Relaxed surfaces of NaZnSb (P63/mmc)

Miller indices refer to the conventional cell with roughly a = 4.4 Å, c = 8.9 Å. A slab's termination, or an adsorbate's site, needn't be the most stable one. Unless it was free, the lattice is the bulk crystal's, which may come from another functional.

A (11-24) slab (14 Na, 14 Sb and 14 Zn atoms), relaxed in r2SCAN+rVV10:
42
Lattice="7.7278 0 0 0 12.5056 0 0 0 24.1976" pbc="T T F"
Sb 6.328 6.062 6.907
Sb 1.4 12.315 6.907
Na 0.226 2.724 7.39
Na 7.501 8.977 7.39
Zn 0.897 5.701 7.739
Zn 6.831 11.953 7.739
Zn 5.373 4.589 8.769
Zn 2.355 10.842 8.769
Na 3.698 1.313 8.919
Na 4.03 7.566 8.919
Sb 2.739 4.511 8.958
Sb 4.988 10.764 8.958
Sb 6.472 2.92 10.421
Sb 1.255 9.173 10.421
Zn 1.326 3.021 10.526
Zn 6.402 9.274 10.526
Na 7.659 6.093 10.645
Na 0.068 12.345 10.645
Sb 2.611 1.42 12.099
Zn 5.19 1.42 12.099
Na 3.864 4.547 12.099
Zn 2.538 7.673 12.099
Sb 5.117 7.673 12.099
Na 3.864 10.799 12.099
Na 0.068 3.001 13.553
Na 7.659 9.253 13.553
Zn 6.402 6.072 13.672
Zn 1.326 12.325 13.672
Sb 1.255 6.173 13.777
Sb 6.472 12.426 13.777
Sb 4.988 4.582 15.239
Sb 2.739 10.835 15.239
Na 3.698 1.527 15.278
Na 4.03 7.78 15.278
Zn 2.355 4.504 15.429
Zn 5.373 10.757 15.429
Zn 6.831 3.393 16.459
Zn 0.897 9.645 16.459
Na 0.226 0.116 16.807
Na 7.501 6.369 16.807
Sb 1.4 3.031 17.291
Sb 6.328 9.284 17.291

A (10-11) slab (20 Na, 20 Sb and 20 Zn atoms), relaxed in r2SCAN+rVV10 with the first 30 atoms held:
60
Lattice="8.9233 0 0 2.2308 9.5757 0 0 0 32.4968" pbc="T T F"
Sb 4.462 8.981 12.418
Sb 8.923 8.981 12.418
Na 2.231 6.457 12.713
Na 6.692 6.457 12.713
Sb 4.462 3.934 13.008
Sb 8.923 3.934 13.008
Zn 2.231 3.414 14.186
Zn 6.692 3.414 14.186
Na 4.462 0.89 14.481
Na 8.923 0.89 14.481
Zn 4.462 7.942 14.775
Zn 8.923 7.942 14.775
Sb 2.231 7.422 15.954
Sb 6.692 7.422 15.954
Na 4.462 4.898 16.248
Na 8.923 4.898 16.248
Sb 2.231 2.374 16.543
Sb 6.692 2.374 16.543
Zn 4.462 1.855 17.721
Zn 8.923 1.855 17.721
Na 4.462 8.907 18.016
Na 8.923 8.907 18.016
Zn 2.231 6.383 18.311
Zn 6.692 6.383 18.311
Sb 4.462 5.863 19.489
Sb 8.923 5.863 19.489
Na 2.231 3.339 19.784
Na 6.692 3.339 19.784
Sb 4.462 0.815 20.078
Sb 8.923 0.815 20.078
Na 8.924 4.046 7.339
Zn 6.631 2.446 8.644
Zn 2.29 2.451 8.644
Sb 8.923 1.047 8.738
Sb 4.457 0.999 8.8
Na 4.478 7.907 9.12
Sb 2.238 5.12 9.172
Sb 6.691 5.116 9.17
Na 8.91 8 9.171
Zn 4.464 4.629 10.461
Zn 8.925 4.741 10.52
Zn 4.459 0.048 11.211
Zn 8.926 0.067 11.179
Na 2.215 2.364 11.39
Na 6.71 2.365 11.389
Na 2.247 7.432 21.107
Na 6.675 7.432 21.107
Zn 2.228 0.154 21.318
Zn 6.695 0.173 21.286
Zn 4.46 5.056 21.976
Zn 8.921 5.168 22.036
Na 4.475 1.797 23.326
Sb 2.224 4.677 23.325
Sb 6.694 4.68 23.326
Na 8.907 1.89 23.377
Sb 8.928 8.798 23.697
Sb 4.462 8.749 23.759
Zn 2.172 7.345 23.852
Zn 6.754 7.351 23.853
Na 4.461 5.75 25.158

A (11-22) slab (12 Na, 12 Sb and 12 Zn atoms), relaxed in r2SCAN+rVV10 with the first 16 atoms held:
36
Lattice="7.7278 0 0 0 9.8321 0 0 0 26.7475" pbc="T T F"
Zn 1.288 4.843 11.386
Sb 6.44 4.843 11.386
Zn 2.576 9.759 11.386
Sb 5.152 9.759 11.386
Na 0 1.879 12.38
Na 3.864 6.795 12.38
Sb 2.576 3.831 13.374
Zn 5.152 3.831 13.374
Sb 1.288 8.747 13.374
Zn 6.44 8.747 13.374
Na 3.864 0.867 14.368
Na 0 5.783 14.368
Zn 1.288 2.819 15.362
Sb 6.44 2.819 15.362
Zn 2.576 7.735 15.362
Sb 5.152 7.735 15.362
Sb 5.137 2.582 7.572
Zn 2.742 3.029 8.428
Na 7.698 4.003 8.387
Na 3.564 8.83 8.534
Zn 4.893 4.653 9.222
Sb 2.47 5.677 9.174
Sb 1.268 1.019 9.362
Zn 6.379 1.242 9.449
Na 0.017 7.78 10.452
Na 3.87 2.61 10.946
Na 7.722 0.136 15.801
Na 3.847 4.798 16.296
Zn 5.213 1.504 17.299
Sb 2.595 1.727 17.386
Zn 6.698 7.925 17.525
Sb 1.394 6.901 17.574
Na 0.3 3.748 18.214
Zn 1.122 9.549 18.319
Na 3.893 8.575 18.36
Sb 6.455 0.163 19.175

A (10-11) slab (20 Na, 20 Sb and 20 Zn atoms), relaxed in r2SCAN+rVV10 with the first 30 atoms held:
60
Lattice="8.9233 0 0 2.2308 9.5757 0 0 0 32.4968" pbc="T T F"
Zn 4.462 4.973 12.418
Zn 8.923 4.973 12.418
Na 2.231 2.449 12.713
Na 6.692 2.449 12.713
Zn 2.231 9.501 13.008
Zn 6.692 9.501 13.008
Sb 4.462 8.981 14.186
Sb 8.923 8.981 14.186
Na 2.231 6.457 14.481
Na 6.692 6.457 14.481
Sb 4.462 3.934 14.775
Sb 8.923 3.934 14.775
Zn 2.231 3.414 15.954
Zn 6.692 3.414 15.954
Na 4.462 0.89 16.248
Na 8.923 0.89 16.248
Zn 4.462 7.942 16.543
Zn 8.923 7.942 16.543
Sb 2.231 7.422 17.721
Sb 6.692 7.422 17.721
Na 4.462 4.898 18.016
Na 8.923 4.898 18.016
Sb 2.231 2.374 18.311
Sb 6.692 2.374 18.311
Zn 4.462 1.855 19.489
Zn 8.923 1.855 19.489
Na 4.462 8.907 19.784
Na 8.923 8.907 19.784
Zn 2.231 6.383 20.078
Zn 6.692 6.383 20.078
Na 8.918 0.017 7.285
Sb 4.472 7.696 7.913
Sb 8.916 7.675 7.912
Zn 2.237 6.979 9.057
Zn 6.691 7.087 9.069
Na 4.471 4.114 9.408
Na 8.916 4.221 9.396
Zn 6.643 0.242 9.484
Zn 2.266 0.257 9.487
Sb 8.913 1.154 10.585
Sb 4.459 1.12 10.655
Sb 2.235 5.468 11.217
Sb 6.69 5.51 11.208
Na 4.439 7.767 11.317
Na 8.951 7.764 11.321
Na 2.253 3.589 21.18
Na 6.665 3.592 21.176
Sb 8.926 5.845 21.289
Sb 4.457 5.888 21.28
Sb 8.926 0.66 21.842
Sb 4.471 0.626 21.912
Zn 2.195 1.523 23.009
Zn 6.742 1.538 23.013
Na 6.7 7.135 23.1
Na 2.222 7.242 23.089
Zn 8.925 4.268 23.428
Zn 4.455 4.376 23.44
Sb 2.221 3.66 24.584
Sb 6.7 3.681 24.585
Na 4.467 1.763 25.212
